Relaxed structures from a DFT study of W on Al's site in YAl3N4 (Cm)

They can include metastable forms and reference structures, such as a clean host or a free molecule. Learned potentials proposed many of the starting structures, and made any amorphous part.

A periodic cell (Al26N36WY9, charge +1, atomic moments summing to 1.7 μB), relaxed in r2SCAN:
72
Lattice="0 -9.8123 0 9.1326 0 5.0285 -8.6343 -4.9061 5.0669" pbc="T T T"
N 0.15 -8.176 1.339
N 0.146 -4.908 1.348
N 0.15 -1.64 1.339
Al 1.862 -8.177 2.066
Al 1.86 -4.907 2.07
Al 1.862 -1.637 2.067
Al -1.341 -8.179 2.445
Al -1.349 -4.908 2.436
Al -1.341 -1.636 2.445
N -1.215 -9.814 3.424
N 4.685 -8.159 3.436
N -1.237 -6.543 3.438
N 4.714 -4.907 3.416
N -1.238 -3.274 3.437
N 4.684 -1.653 3.436
N 1.285 -8.184 3.927
N 1.287 -4.906 3.94
N 1.284 -1.629 3.925
N -4.627 -9.813 3.967
N 7.105 -9.814 4.026
N -4.633 -6.533 3.976
N -4.633 -3.282 3.976
Al 0.397 -9.813 4.441
Al 0.409 -6.555 4.382
Al 0.407 -3.259 4.382
Al -5.508 -11.443 4.493
Al -5.508 -8.184 4.495
Al 6.275 -8.137 4.493
Al -5.53 -4.908 4.483
Al 6.317 -4.908 4.457
Al 6.275 -1.677 4.493
Y 3.187 -11.455 5.049
Y -2.702 -9.811 5.037
Y 9.101 -9.815 5.035
Y 3.189 -8.176 5.049
Y 3.221 -4.91 5.036
Y -8.628 -11.445 5.063
Y -8.628 -8.183 5.063
Y -2.707 -6.518 5.074
Y -2.708 -3.293 5.074
N -2.563 -11.459 6.385
N 3.359 -9.815 6.383
N -2.564 -8.165 6.386
N 3.386 -6.54 6.384
N 3.386 -3.279 6.384
N -5.813 -11.446 6.514
N 0.107 -9.812 6.51
N -5.814 -8.181 6.515
N 6.025 -8.173 6.505
N 0.178 -6.618 6.474
N -5.792 -4.907 6.515
N -2.502 -4.906 6.517
N 6.034 -4.908 6.492
N 0.179 -3.194 6.471
N 6.026 -1.642 6.505
Al -0.871 -11.402 7.142
Al 5.061 -9.814 7.126
Al -0.872 -8.221 7.144
Al 5.081 -6.538 7.131
Al 5.081 -3.277 7.131
W -0.655 -4.905 7.215
Al -4.055 -11.442 7.501
Al 1.891 -9.813 7.502
Al -4.056 -8.183 7.502
Al 1.952 -6.575 7.521
Al 1.952 -3.24 7.521
Al -4.067 -4.906 7.571
N 2.017 -11.438 8.493
N 2.016 -8.189 8.493
N 1.962 -4.908 8.45
N -1.429 -11.449 9.003
N -1.43 -8.178 9.004

A periodic cell (Al26N36WY9, charge -1), relaxed in r2SCAN:
72
Lattice="0 -9.8123 0 9.1326 0 5.0285 -8.6343 -4.9061 5.0669" pbc="T T T"
N 0.135 -8.204 1.294
N 0.157 -4.911 1.322
N 0.132 -1.61 1.294
Al 1.836 -8.202 2.046
Al 1.836 -1.609 2.047
Al 1.863 -4.908 2.059
Al -1.34 -8.185 2.425
Al -1.345 -4.91 2.408
Al -1.343 -1.631 2.422
Al 4.52 -9.815 2.574
N -1.231 -9.815 3.429
N -1.223 -6.541 3.385
N 4.696 -4.907 3.422
N -1.224 -3.277 3.38
N 4.611 -8.123 3.5
N 4.607 -1.694 3.502
N 1.257 -8.19 3.896
N 1.319 -4.906 3.923
N 1.258 -1.62 3.893
N -4.619 -9.812 3.982
N -4.555 -6.534 4.035
N -4.548 -3.28 4.038
N 6.966 -9.813 4.051
Al 0.381 -9.813 4.423
Al 0.4 -6.542 4.371
Al 0.4 -3.268 4.366
Al -5.474 -11.462 4.515
Al -5.476 -8.166 4.515
Al 6.236 -8.155 4.506
Al -5.481 -4.906 4.53
Al 6.306 -4.906 4.457
Al 6.235 -1.658 4.508
Y 3.117 -11.476 5.099
Y -2.701 -9.813 5.056
Y 3.12 -8.158 5.093
Y -2.591 -6.48 5.141
Y 3.238 -4.908 5.075
Y -2.578 -3.336 5.148
N -2.569 -11.457 6.42
N 3.365 -9.814 6.398
N -2.568 -8.169 6.418
N 0.224 -6.656 6.409
N 3.393 -6.534 6.434
N 3.392 -3.287 6.438
N 0.222 -3.145 6.396
N -5.819 -11.452 6.515
N 0.118 -9.81 6.531
N -5.822 -8.174 6.513
N 6.013 -8.166 6.536
N 6.026 -4.91 6.493
N 6.011 -1.648 6.535
N -5.802 -4.906 6.551
N -2.628 -4.913 6.614
Al -0.854 -11.42 7.147
Al 5.07 -9.812 7.135
Al -0.854 -8.199 7.149
Al 5.091 -6.543 7.179
W -0.623 -4.898 7.179
Al 5.092 -3.274 7.181
Al -4.078 -11.452 7.52
Al 1.914 -9.815 7.538
Al -4.078 -8.175 7.519
Al 1.908 -6.558 7.545
Al 1.9 -3.26 7.543
N 2.05 -11.442 8.511
N 2.047 -8.187 8.511
N 2.073 -4.911 8.476
N -1.453 -11.448 9.013
N -1.451 -8.175 9.014
Y 0.388 -4.907 9.958
Y 0.499 -11.463 10.068
Y 0.5 -8.166 10.072

A periodic cell (Al26N36WY9, charge -1, atomic moments summing to 1.7 μB), relaxed in r2SCAN:
72
Lattice="0 -9.8123 0 9.1326 0 5.0285 -8.6343 -4.9061 5.0669" pbc="T T T"
N 0.137 -8.216 1.278
N 0.177 -4.907 1.326
N 0.135 -1.6 1.279
Al 1.825 -8.194 2.06
Al 1.886 -4.906 2.061
Al 1.825 -1.618 2.061
Al -1.337 -8.191 2.416
Al -1.328 -4.909 2.412
Al -1.338 -1.624 2.416
Al 4.487 -9.813 2.566
N -1.233 -9.814 3.421
N -1.213 -6.56 3.352
N 4.732 -4.908 3.39
N -1.216 -3.258 3.354
N 4.619 -8.13 3.498
N 4.616 -1.684 3.499
N 1.236 -8.17 3.901
N 1.357 -4.904 3.912
N 1.234 -1.639 3.9
N -4.612 -9.813 3.977
N -4.581 -6.529 4.006
N -4.583 -3.285 4.004
N 7.025 -9.814 4.058
Al 0.379 -9.811 4.419
Al 0.367 -6.481 4.439
Al 6.327 -4.907 4.446
Al 0.365 -3.331 4.44
Al -5.472 -11.458 4.511
Al -5.473 -8.169 4.511
Al 6.25 -8.172 4.501
Al -5.489 -4.907 4.528
Al 6.248 -1.642 4.503
Y 3.268 -4.909 5.035
Y 3.104 -11.48 5.078
Y -2.692 -9.812 5.054
Y 3.108 -8.155 5.077
Y -2.607 -6.464 5.078
Y -2.609 -3.349 5.078
N -2.552 -11.483 6.392
N 3.356 -9.817 6.388
N -2.554 -8.143 6.392
N 3.406 -6.528 6.41
N 3.41 -3.293 6.409
N 0.247 -12.913 6.473
N -5.811 -11.458 6.508
N 0.115 -9.812 6.533
N -5.812 -8.168 6.508
N 6.011 -8.172 6.528
N 0.244 -6.708 6.476
N 6.04 -4.909 6.478
N 6.014 -1.642 6.527
N -5.824 -4.906 6.556
N -2.686 -4.907 6.593
W -0.716 -4.902 6.925
Al -0.848 -11.416 7.147
Al 5.065 -9.814 7.124
Al -0.849 -8.206 7.147
Al 5.101 -6.542 7.157
Al 5.104 -3.274 7.155
Al -4.055 -11.464 7.503
Al 1.906 -9.815 7.531
Al -4.056 -8.163 7.503
Al 1.953 -6.565 7.532
Al 1.956 -3.253 7.531
N 2.054 -11.445 8.512
N 2.053 -8.186 8.51
N 2.045 -4.91 8.479
N -1.435 -11.457 9.012
N -1.436 -8.168 9.011
Y 0.402 -4.908 9.969
Y 0.513 -11.448 10.079
Y 0.51 -8.178 10.079

A periodic cell (Al26N36WY9, charge -3), relaxed in r2SCAN:
72
Lattice="0 -9.8123 0 9.1326 0 5.0285 -8.6343 -4.9061 5.0669" pbc="T T T"
N 0.098 -8.226 1.215
N 0.125 -5.007 1.193
N 0.142 -1.572 1.233
Al 1.794 -8.222 2.012
Al 1.812 -4.975 1.982
Al 1.815 -1.607 2.045
Al -1.35 -8.221 2.39
Al -1.307 -4.986 2.384
Al -1.312 -1.617 2.382
Al 4.449 -6.437 2.51
Al 4.509 -3.206 2.493
Al 4.543 -9.73 2.567
N -1.245 -3.301 3.261
N -1.232 -9.846 3.427
N -1.22 -6.616 3.385
N 4.573 -8.057 3.513
N 4.546 -4.793 3.538
N 4.573 -1.593 3.52
N 1.253 -5.041 3.757
N 1.238 -8.271 3.856
N 1.201 -1.689 3.871
N -4.633 -9.795 3.97
N 7.15 -3.204 3.982
N 6.977 -9.727 4.05
N -4.476 -6.571 4.076
N 6.979 -6.399 4.055
N -4.557 -3.284 4.062
Al 0.359 -3.418 4.326
Al 0.357 -9.881 4.439
Al 0.392 -6.625 4.389
Al -5.49 -8.152 4.506
Al 6.204 -8.101 4.512
Al 6.228 -1.563 4.497
Al -5.443 -11.449 4.553
Al -5.388 -4.946 4.619
Al 6.182 -4.804 4.563
Y -2.722 -9.616 5.04
Y -2.55 -12.939 5.112
Y 3.081 -8.167 5.089
Y 3.054 -1.746 5.123
Y -2.499 -6.34 5.194
Y 3.012 -4.862 5.16
N 1.028 -3.663 6.135
N -2.798 -11.209 6.407
N 3.333 -9.851 6.369
N 0.244 -6.766 6.383
N 3.403 -6.536 6.432
N -5.859 -11.474 6.51
N 6.06 -11.412 6.543
N -5.862 -8.179 6.495
N -2.604 -8.039 6.485
N -2.645 -4.702 6.54
N 3.634 -3.287 6.468
N 0.053 -9.867 6.575
N 5.98 -8.172 6.556
N -5.801 -4.91 6.579
N 6.07 -4.925 6.566
W -0.567 -4.223 6.909
Al 5.047 -9.822 7.123
Al -0.86 -8.165 7.157
Al 5.098 -6.535 7.2
Al 5.254 -3.275 7.224
Al -1.138 -11.456 7.259
Al 1.88 -9.853 7.529
Al 1.883 -6.572 7.5
Al 2.22 -3.359 7.652
N 2.133 -11.469 8.505
N 2.03 -8.202 8.496
N 2.209 -5.015 8.58
Y 0.399 -4.904 9.845
Y 0.418 -11.53 9.89
Y 0.482 -8.183 10.073

A periodic cell (Al26N36WY9, charge -2, atomic moments summing to 0.9 μB), relaxed in r2SCAN:
72
Lattice="0 -9.8123 0 9.1326 0 5.0285 -8.6343 -4.9061 5.0669" pbc="T T T"
N 0.114 -4.994 1.218
N 0.108 -8.214 1.253
N 0.142 -1.613 1.266
Al 1.81 -8.215 2.024
Al 1.819 -4.979 1.978
Al 1.84 -1.617 2.029
Al -1.343 -8.217 2.416
Al -1.309 -4.976 2.412
Al -1.315 -1.638 2.409
Al 4.539 -9.723 2.535
Al 4.447 -6.433 2.514
N -1.218 -9.857 3.43
N -1.225 -6.608 3.417
N -1.207 -3.31 3.363
N 4.591 -8.069 3.499
N 4.552 -4.791 3.546
N 4.616 -1.578 3.479
N 1.269 -5.051 3.759
N 1.258 -8.28 3.864
N 1.26 -1.682 3.862
N -4.631 -9.803 3.967
N 7.027 -9.724 4.043
N 7.158 -3.213 3.97
N -4.505 -6.562 4.062
N 6.985 -6.404 4.06
N -4.566 -3.283 4.053
Al 0.459 -3.393 4.258
Al 0.378 -9.887 4.437
Al 0.403 -6.644 4.4
Al -5.466 -11.445 4.539
Al -5.493 -8.161 4.498
Al 6.207 -8.101 4.527
Al 6.257 -1.573 4.471
Al -5.435 -4.941 4.566
Al 6.19 -4.801 4.565
Y -2.719 -9.622 5.027
Y -2.617 -12.911 5.11
Y 3.101 -8.163 5.086
Y 3.117 -1.713 5.096
Y -2.542 -6.354 5.19
Y 3.009 -4.864 5.166
N 0.884 -3.66 6.104
N -2.799 -11.201 6.408
N 3.342 -9.841 6.372
N 0.268 -6.803 6.372
N 3.414 -6.534 6.427
N -5.855 -11.475 6.503
N -5.849 -8.188 6.492
N -2.595 -8.053 6.47
N -5.8 -4.909 6.54
N -2.602 -4.695 6.535
N 3.566 -3.268 6.47
N 6.061 -1.618 6.537
N 0.052 -9.888 6.568
N 5.995 -8.176 6.558
N 6.065 -4.905 6.576
Al 5.052 -9.823 7.128
Al -0.852 -8.173 7.145
W -0.617 -4.236 7.054
Al 5.102 -6.53 7.195
Al 5.2 -3.274 7.207
Al -1.153 -11.398 7.271
Al 1.882 -9.854 7.521
Al -4.112 -8.12 7.549
Al 1.884 -6.593 7.485
Al 2.115 -3.326 7.61
N 2.106 -11.46 8.506
N 2.031 -8.208 8.492
N 2.139 -4.998 8.535
Y 0.416 -11.53 9.918
Y 0.424 -4.908 9.93
Y 0.486 -8.195 10.063

A periodic cell (Al26N36WY9, atomic moments summing to 1 μB), relaxed in r2SCAN:
72
Lattice="0 -9.8123 0 9.1326 0 5.0285 -8.6343 -4.9061 5.0669" pbc="T T T"
N 0.138 -8.214 1.289
N 0.159 -4.909 1.329
N 0.135 -1.604 1.29
Al 1.837 -8.197 2.05
Al 1.836 -1.62 2.05
Al 1.87 -4.909 2.056
Al -1.34 -8.19 2.419
Al -1.345 -4.909 2.409
Al -1.341 -1.625 2.42
Al 4.5 -9.814 2.568
N -1.23 -9.814 3.422
N -1.225 -6.551 3.38
N 4.717 -4.909 3.397
N -1.227 -3.268 3.381
N 4.621 -8.127 3.48
N 4.619 -1.689 3.48
N 1.256 -8.183 3.907
N 1.321 -4.908 3.924
N 1.254 -1.632 3.905
N -4.62 -9.814 3.969
N 7.01 -9.816 3.981
N -4.58 -6.537 4.003
N -4.583 -3.281 4.003
Al 0.381 -9.814 4.425
Al 0.396 -6.532 4.367
Al 6.319 -4.909 4.444
Al 0.395 -3.285 4.366
Al -5.482 -11.454 4.504
Al -5.481 -8.175 4.504
Al 6.243 -8.154 4.482
Al -5.488 -4.91 4.526
Al 6.241 -1.662 4.484
Y -2.703 -9.812 5.045
Y 3.251 -4.911 5.041
Y 3.132 -11.471 5.077
Y 3.135 -8.163 5.077
Y -2.631 -6.473 5.099
Y -2.633 -3.343 5.099
N -2.563 -11.473 6.388
N 3.361 -9.816 6.386
N -2.563 -8.153 6.39
N 3.4 -6.531 6.405
N 3.401 -3.291 6.404
N -5.82 -11.454 6.507
N 0.114 -9.813 6.52
N -5.822 -8.176 6.506
N 6.021 -8.178 6.508
N 0.21 -6.637 6.47
N -5.81 -4.909 6.543
N 6.037 -4.908 6.477
N 0.214 -3.172 6.465
N 6.022 -1.639 6.508
N -2.649 -4.909 6.597
Al -0.869 -11.409 7.147
Al 5.066 -9.814 7.122
Al -0.868 -8.216 7.15
Al 5.1 -6.543 7.149
W -0.685 -4.902 7.064
Al 5.099 -3.274 7.151
Al -4.067 -11.454 7.499
Al 1.908 -9.814 7.523
Al -4.068 -8.175 7.499
Al 1.968 -6.557 7.547
Al 1.97 -3.261 7.548
N 2.04 -11.444 8.503
N 2.039 -8.185 8.502
N 2.047 -4.91 8.494
N -1.432 -11.456 9.005
N -1.434 -8.173 9.007
Y 0.395 -4.912 9.983
Y 0.509 -11.455 10.085
Y 0.508 -8.174 10.084

A periodic cell (Al26N36WY9, atomic moments summing to 2.4 μB), relaxed in r2SCAN:
72
Lattice="0 -9.8123 0 9.1326 0 5.0285 -8.6343 -4.9061 5.0669" pbc="T T T"
N 0.139 -8.188 1.314
N 0.159 -4.909 1.33
N 0.138 -1.63 1.312
Al 1.839 -8.181 2.063
Al 1.867 -4.907 2.064
Al 1.838 -1.635 2.062
Al -1.34 -8.183 2.435
Al -1.33 -4.909 2.432
Al -1.339 -1.632 2.435
Al 4.488 -9.814 2.537
N -1.221 -9.814 3.425
N -1.219 -6.553 3.404
N 4.718 -4.908 3.403
N -1.222 -3.264 3.404
N 4.651 -8.151 3.468
N 4.65 -1.663 3.469
N 1.273 -8.182 3.912
N 1.32 -4.907 3.926
N 1.27 -1.633 3.909
N -4.621 -9.814 3.973
N 7.093 -9.814 4.036
N -4.606 -6.53 3.991
N -4.607 -3.286 3.991
Al 0.398 -9.814 4.428
Al 0.399 -6.528 4.423
Al 6.32 -4.909 4.447
Al 0.397 -3.288 4.422
Al -5.495 -11.452 4.499
Al -5.495 -8.177 4.499
Al 6.27 -8.159 4.494
Al -5.521 -4.909 4.491
Al 6.269 -1.657 4.495
Y -2.699 -9.815 5.047
Y 3.237 -4.912 5.036
Y 3.151 -11.466 5.066
Y 3.154 -8.168 5.067
Y -2.659 -6.484 5.077
Y -2.66 -3.331 5.077
N 0.214 -12.934 6.442
N -2.562 -11.476 6.384
N 3.361 -9.818 6.386
N -2.563 -8.153 6.384
N 0.214 -6.694 6.445
N 3.399 -6.532 6.397
N 3.398 -3.289 6.397
N -5.814 -11.453 6.512
N 0.115 -9.813 6.51
N -5.813 -8.175 6.512
N 6.018 -8.172 6.515
N -5.823 -4.908 6.524
N 6.044 -4.908 6.486
N 6.02 -1.645 6.514
N -2.635 -4.909 6.567
Al -0.858 -11.412 7.135
Al 5.065 -9.815 7.128
Al -0.86 -8.215 7.136
Al 5.093 -6.538 7.142
W -0.748 -4.908 7.064
Al 5.092 -3.279 7.142
Al -4.056 -11.456 7.502
Al 1.895 -9.815 7.509
Al -4.056 -8.172 7.502
Al 1.935 -6.572 7.505
Al 1.934 -3.245 7.506
N 1.984 -4.909 8.45
N 2.03 -11.445 8.497
N 2.03 -8.185 8.495
N -1.436 -11.456 9.003
N -1.436 -8.173 9.004
Y 0.502 -11.455 10.084
Y 0.503 -8.178 10.083
Y 0.45 -4.906 10.061

A periodic cell (Al26N36WY9, charge +2, atomic moments summing to 0.9 μB), relaxed in r2SCAN:
72
Lattice="0 -9.8123 0 9.1326 0 5.0285 -8.6343 -4.9061 5.0669" pbc="T T T"
Y 0.001 -9.814 0.041
N 0.154 -8.169 1.351
N 0.143 -4.908 1.355
N 0.153 -1.647 1.351
Al 1.866 -8.17 2.073
Al 1.863 -4.907 2.061
Al 1.866 -1.643 2.073
Al -1.347 -8.185 2.441
Al -1.36 -4.908 2.429
Al -1.348 -1.629 2.441
Al 4.555 -9.811 2.508
N -1.216 -9.814 3.422
N 4.702 -8.167 3.426
N -1.248 -6.547 3.435
N 4.714 -4.907 3.414
N -1.249 -3.27 3.434
N 4.701 -1.643 3.424
N 1.284 -8.179 3.94
N 1.279 -4.907 3.939
N 1.283 -1.634 3.939
N -4.628 -9.813 3.961
N 7.171 -9.816 3.962
N -4.639 -6.536 3.969
N -4.642 -3.277 3.966
Al 0.407 -6.551 4.336
Al 0.406 -3.264 4.335
Al 0.392 -9.814 4.446
Al -5.509 -11.434 4.496
Al -5.509 -8.192 4.499
Al 6.286 -8.134 4.484
Al -5.518 -4.908 4.497
Al 6.31 -4.908 4.466
Al 6.285 -1.682 4.482
Y -2.706 -9.811 5.031
Y 3.201 -8.177 5.045
Y 3.217 -4.911 5.027
Y 3.2 -1.641 5.044
Y -8.628 -11.443 5.069
Y -8.629 -8.186 5.068
Y -2.716 -6.518 5.062
Y -2.721 -3.29 5.058
N -2.568 -11.465 6.375
N 3.353 -9.815 6.379
N -2.569 -8.158 6.376
N 3.383 -6.538 6.378
N 3.381 -3.281 6.377
N -5.813 -11.446 6.517
N 0.097 -9.812 6.517
N -5.813 -8.18 6.519
N 6.029 -8.18 6.485
N 0.115 -6.58 6.536
N -5.784 -4.907 6.519
N -2.467 -4.902 6.529
N 6.029 -4.907 6.492
N 0.115 -3.234 6.529
N 6.028 -1.636 6.484
Al 5.057 -9.814 7.12
Al 5.083 -6.54 7.122
Al 5.081 -3.276 7.12
Al -0.898 -11.382 7.161
Al -0.899 -8.242 7.162
W -0.658 -4.905 7.165
Al -4.055 -11.44 7.497
Al 1.887 -9.813 7.499
Al -4.056 -8.184 7.497
Al 2.008 -6.569 7.565
Al 2.007 -3.247 7.565
N 2.013 -11.437 8.493
N 2.014 -8.191 8.495
N 1.975 -4.908 8.477
N -1.433 -11.444 9.01
N -1.434 -8.184 9.011

A periodic cell (Al26N36WY9, charge +3), relaxed in r2SCAN:
72
Lattice="0 -9.8123 0 9.1326 0 5.0285 -8.6343 -4.9061 5.0669" pbc="T T T"
Y -0.02 -0.024 0.011
N 0.136 -4.934 1.326
N 0.156 -1.682 1.35
N 0.156 -8.182 1.352
Al 1.876 -8.207 2
Al 1.877 -1.658 1.997
Al 1.825 -4.932 2.097
Al -1.354 -8.098 2.39
Al -1.347 -4.932 2.43
Al -1.353 -1.767 2.389
N -1.247 -9.839 3.374
N 4.69 -4.932 3.437
N 4.673 -8.2 3.464
N -1.204 -6.553 3.453
N -1.204 -3.312 3.453
N 4.672 -1.665 3.463
N -4.771 -9.837 3.926
N 1.189 -11.431 3.967
N 1.192 -8.243 3.963
N -4.626 -6.535 3.986
N 1.291 -4.93 3.981
N -4.626 -3.326 3.985
N 7.187 -0.025 3.964
Al 6.307 -8.198 4.449
Al 6.302 -4.931 4.449
Al 6.305 -1.665 4.449
W 0.31 -9.836 4.467
Al 0.341 -6.481 4.53
Al -5.536 -4.931 4.471
Al 0.342 -3.379 4.529
Al -5.502 -11.581 4.598
Al -5.501 -8.095 4.599
Y -2.798 -9.836 5.053
Y 3.192 -8.191 5.066
Y -2.717 -6.534 5.06
Y 3.235 -4.93 5.074
Y -2.716 -3.331 5.061
Y 3.191 -1.67 5.066
N -0.271 -9.839 6.238
N 3.484 -9.838 6.342
N -2.665 -11.481 6.373
N -2.664 -8.195 6.373
N 3.358 -6.581 6.407
N -2.571 -4.932 6.445
N 3.356 -3.281 6.408
N 6.06 -8.178 6.505
N 0.083 -6.58 6.518
N -5.825 -4.932 6.535
N 6.02 -4.931 6.498
N 0.082 -3.282 6.519
N 6.06 -1.683 6.505
N -5.83 -11.484 6.568
N -5.83 -8.193 6.567
Al -0.982 -11.537 7.129
Al 5.19 -9.837 7.055
Al -0.981 -8.137 7.129
Al 5.06 -6.553 7.143
Al 5.059 -3.308 7.142
Al -0.876 -4.93 7.178
Al -4.082 -11.476 7.547
Al -4.082 -8.201 7.546
Al 1.881 -6.572 7.519
Al -4.05 -4.932 7.547
Al 1.879 -3.291 7.519
Al 2.633 -9.837 7.929
N 2.072 -11.498 8.534
N 2.073 -8.177 8.536
N 1.973 -4.932 8.489
N -1.449 -11.469 8.978
N -1.45 -8.203 8.978
Y 0.493 -11.462 10.051
Y 0.492 -8.218 10.051

A periodic cell (Al26N36WY9, charge +2, atomic moments summing to 0.8 μB), relaxed in r2SCAN:
72
Lattice="0 -9.8123 0 9.1326 0 5.0285 -8.6343 -4.9061 5.0669" pbc="T T T"
N 0.183 -8.122 1.299
N 0.141 -4.89 1.303
N 0.181 -1.657 1.299
Al 1.877 -8.144 2.008
Al 1.879 -1.634 2.001
Al 1.833 -4.889 2.079
Al -1.298 -8.071 2.385
Al -1.356 -4.89 2.399
Al -1.302 -1.709 2.383
N -1.178 -9.794 3.315
N -1.22 -6.495 3.427
N 4.702 -4.892 3.418
N -1.22 -3.284 3.428
N 4.672 -8.152 3.459
N 4.67 -1.63 3.454
N -4.72 -9.795 3.939
N 1.163 -8.104 3.915
N 1.163 -1.674 3.913
N -4.616 -6.494 3.962
N 1.303 -4.888 3.957
N -4.615 -3.285 3.966
Al 6.31 -4.89 4.427
Al 6.304 -1.625 4.449
W 0.423 -9.799 4.513
Al 6.307 -8.15 4.45
Al 0.346 -6.437 4.485
Al -5.524 -4.89 4.46
Al 0.344 -3.344 4.488
Al -5.473 -11.528 4.591
Al -5.475 -8.062 4.587
Y 3.151 -11.399 5.04
Y -2.723 -9.8 5.017
Y 9.122 -9.793 5.025
Y 3.146 -8.189 5.039
Y -2.716 -6.483 5.048
Y -2.711 -3.296 5.048
Y 3.246 -4.892 5.05
N -0.182 -9.799 6.286
N 3.59 -9.796 6.344
N -2.644 -8.159 6.349
N -2.642 -11.433 6.35
N 3.365 -6.555 6.37
N -2.572 -4.89 6.439
N 3.366 -3.226 6.37
N -5.814 -11.433 6.549
N -5.813 -8.157 6.545
N 6.11 -8.126 6.494
N 0.085 -6.531 6.506
N -5.824 -4.888 6.532
N 6.016 -4.888 6.461
N 0.092 -3.25 6.506
N 6.106 -1.653 6.493
Al 5.265 -9.795 7.035
Al -0.956 -11.491 7.109
Al -0.959 -8.101 7.111
Al 5.072 -6.526 7.109
Al 5.071 -3.253 7.114
Al -0.872 -4.887 7.169
Al -4.067 -11.43 7.526
Al -4.068 -8.166 7.525
Al 1.901 -6.533 7.493
Al -4.053 -4.889 7.541
Al 1.903 -3.247 7.496
Al 2.696 -9.795 7.901
N 2.107 -11.449 8.512
N 2.104 -8.142 8.511
N 1.988 -4.891 8.469
N -1.446 -14.7 9.022
N -1.44 -11.429 8.956
N -1.445 -8.158 8.958
Y 0.51 -11.41 10.011
Y 0.508 -8.182 10.011

A periodic cell (Al26N36WY9, charge -1, atomic moments summing to 1.6 μB), relaxed in r2SCAN:
72
Lattice="0 -9.8123 0 9.1326 0 5.0285 -8.6343 -4.9061 5.0669" pbc="T T T"
Y -0.031 -9.815 0.064
N 0.175 -8.116 1.323
N 0.13 -4.91 1.266
N 0.175 -1.702 1.323
Al 1.852 -8.158 2.101
Al 1.813 -4.909 2.071
Al 1.851 -1.659 2.1
Al -1.378 -8.084 2.324
Al -1.378 -1.737 2.322
Al -1.345 -4.911 2.396
N -1.821 -9.817 2.872
N 4.665 -8.177 3.434
N -1.214 -6.527 3.409
N 4.7 -4.911 3.428
N -1.215 -3.295 3.406
N 4.663 -1.645 3.432
N 1.304 -8.078 3.945
N 1.246 -4.907 3.93
N 1.301 -1.74 3.945
N -4.604 -6.502 3.984
N -4.604 -3.315 3.983
N 7.191 -0.001 3.959
N -4.73 -9.815 4.175
Al 6.3 -8.132 4.409
Al 6.309 -4.908 4.433
Al 6.299 -1.684 4.407
Al 0.379 -6.517 4.455
Al -5.535 -4.909 4.497
Al 0.376 -3.301 4.456
Al -5.432 -11.53 4.665
Al -5.434 -8.1 4.665
W 0.749 -9.816 4.77
Y -2.526 -9.816 4.985
Y -2.685 -6.502 5.04
Y 3.18 -4.912 5.01
Y -2.685 -3.318 5.038
Y 3.265 -11.368 5.16
Y 3.266 -8.261 5.163
N -2.68 -11.478 6.343
N -2.679 -8.156 6.344
N 6.08 -7.976 6.334
N 6.079 -1.842 6.331
N -0.276 -9.815 6.423
N 3.335 -6.51 6.396
N -2.579 -4.909 6.442
N 3.335 -3.308 6.394
N 3.878 -9.816 6.498
N 0.076 -6.552 6.521
N -5.847 -4.908 6.539
N 6.024 -4.909 6.472
N 0.076 -3.266 6.522
N -5.839 -11.463 6.595
N -5.838 -8.167 6.594
Al 5.61 -9.816 7.027
Al -0.972 -11.464 7.101
Al -0.972 -8.166 7.102
Al 5.058 -6.509 7.091
Al 5.057 -3.308 7.09
Al -0.873 -4.909 7.173
Al -4.091 -11.454 7.52
Al -4.091 -8.18 7.519
Al 1.89 -6.552 7.52
Al -4.082 -4.911 7.532
Al 1.889 -3.269 7.518
Al 2.838 -9.817 7.951
N 2.166 -11.478 8.537
N 2.165 -8.158 8.538
N 1.96 -4.911 8.522
N -1.435 -11.43 8.94
N -1.437 -8.196 8.941
Y 0.526 -11.444 9.985
Y 0.524 -8.187 9.986
